Relaxed structures: P4/mmm Ba2Nb5O9(001) on Fm-3m Au(100)

1 cell of Ba2Nb5O9(001) on 2 of Au(100), with [010] along [001]; the film is strained by −1.4% and −1.4% in the plane and +1.1% along its normal. The learned potential PET-MAD placed the film on the substrate, for up to three pairs of terminations. DFT then relaxed up to 6 Å on each side of the interface, with the rest of the substrate held and the rest of the film rigid, and the same atoms of each slab alone.

The interface (Au12Ba2Nb5O9), relaxed in r2SCAN+rVV10:
28
Lattice="2.9074 2.9074 0 -2.9074 2.9074 0 0 0 38.4" pbc="T T F"
Au -1.451 4.355 7.346
Au 1.456 4.355 7.346
Au 0.001 2.9 9.383
Au 0.001 5.807 9.383
Au -1.447 1.457 11.451
Au -1.447 4.364 11.451
Au 0.005 0.007 13.477
Au 0.005 2.915 13.477
Au -1.451 1.464 15.51
Au 1.456 1.464 15.503
Au 0 0.013 17.586
Au 0 2.92 17.586
Ba 1.447 1.47 20.469
O 1.433 4.371 20.796
Nb -1.467 1.467 22.665
O -0.017 2.919 22.73
O 2.891 2.921 22.73
Ba 1.438 1.466 24.722
O 1.435 4.373 24.732
O -0.018 2.919 26.744
O 2.89 2.919 26.743
Nb 1.437 4.372 26.842
O 1.437 1.463 28.797
Nb -0.018 2.918 28.92
Nb 2.895 2.914 28.918
Nb -1.468 1.472 30.872
O -0.018 2.921 30.988
O 2.891 2.921 30.987

The strained slab of P4/mmm Ba2Nb5O9(001) alone (Ba2Nb5O9), relaxed in r2SCAN+rVV10:
16
Lattice="2.9074 2.9074 0 -2.9074 2.9074 0 0 0 24" pbc="T T F"
Ba 1.435 1.467 6.935
O 1.431 4.372 6.904
O -0.021 2.919 8.849
O 2.887 2.92 8.849
Nb 1.433 4.373 8.858
O 1.432 4.373 10.856
Ba 1.433 1.466 10.986
O -0.022 2.92 12.904
O 2.886 2.92 12.902
Nb 1.433 4.373 13.001
O 1.433 1.464 14.956
Nb -0.022 2.919 15.079
Nb 2.891 2.914 15.077
Nb -1.472 1.472 17.031
O -0.022 2.922 17.148
O 2.888 2.921 17.147

The interface (Au12Ba2Nb5O9), relaxed in r2SCAN+rVV10:
28
Lattice="2.9074 2.9074 0 -2.9074 2.9074 0 0 0 38.4" pbc="T T F"
Au -1.451 4.355 7.531
Au 1.456 4.355 7.531
Au 0.001 2.9 9.568
Au 0.001 5.807 9.568
Au -1.447 1.457 11.636
Au -1.447 4.364 11.636
Au -2.891 2.919 13.674
Au 0.017 2.919 13.65
Au -1.421 1.478 15.695
Au -1.424 4.381 15.695
Au 0.045 2.94 17.742
Au -2.865 2.939 17.767
Nb 0.156 3.014 20.51
O -1.299 1.56 20.555
O -1.297 4.47 20.555
Nb -1.296 1.563 22.599
Nb -1.297 4.47 22.599
O -2.75 3.016 22.672
Nb 0.158 3.017 24.64
O -1.295 1.563 24.759
O -1.294 4.471 24.759
Ba -2.745 3.02 26.674
O 0.157 3.016 26.819
O -1.295 1.562 28.824
Nb 0.16 3.018 28.804
O -1.294 4.471 28.823
Ba -2.741 3.021 30.704
O 0.153 3.011 30.803

The strained slab of P4/mmm Ba2Nb5O9(001) alone (Ba2Nb5O9), relaxed in r2SCAN+rVV10:
16
Lattice="2.9074 2.9074 0 -2.9074 2.9074 0 0 0 24" pbc="T T F"
O -1.26 1.594 6.878
O -1.26 4.501 6.878
Nb 0.194 3.047 6.963
Nb -1.26 1.593 8.939
Nb -1.26 4.5 8.939
O -2.714 3.047 9.025
Nb 0.193 3.046 11.011
O -1.26 1.593 11.092
O -1.26 4.5 11.092
Ba -2.711 3.048 13.013
O 0.19 3.044 13.158
Nb 0.194 3.046 15.143
O -1.261 1.591 15.162
O -1.26 4.5 15.161
Ba -2.707 3.05 17.042
O 0.187 3.04 17.141
